Relaxed surfaces of BiInS2 (P21/m)

Miller indices refer to the conventional cell with roughly a = 6.6 Å, b = 3.9 Å, c = 8.8 Å, beta = 105.0°. A slab's termination, or an adsorbate's site, needn't be the most stable one. Unless it was free, the lattice is the bulk crystal's, which may come from another functional.

A (100) slab with In4S6 beyond the crystal's formula (Bi4In8S14), relaxed in r2SCAN+rVV10:
26
Lattice="8.0268 0 0 0 8.9808 0 0 0 24.1476" pbc="T T F"
S 5.002 1.681 6.542
In 3.345 3.031 7.749
In 6.695 3.023 7.708
S 1.009 4.072 7.748
S 5.031 4.882 8.212
S 6.97 2.328 10.12
S 3.064 2.338 10.181
In 0.975 3.99 10.471
In 5.066 4.219 10.671
Bi 7.024 8.645 10.965
Bi 3.011 8.701 10.958
S 2.928 5.704 11.096
S 7.115 5.771 11.171
S 0.912 3.21 12.977
S 5.099 3.277 13.052
Bi 1.003 0.336 13.182
Bi 5.016 0.28 13.19
In 2.961 4.762 13.476
In 7.051 4.99 13.676
S 4.963 6.643 13.967
S 1.057 6.653 14.028
S 2.996 4.099 15.936
S 7.018 4.908 16.399
In 1.331 5.958 16.439
In 4.682 5.95 16.399
S 3.025 7.299 17.606
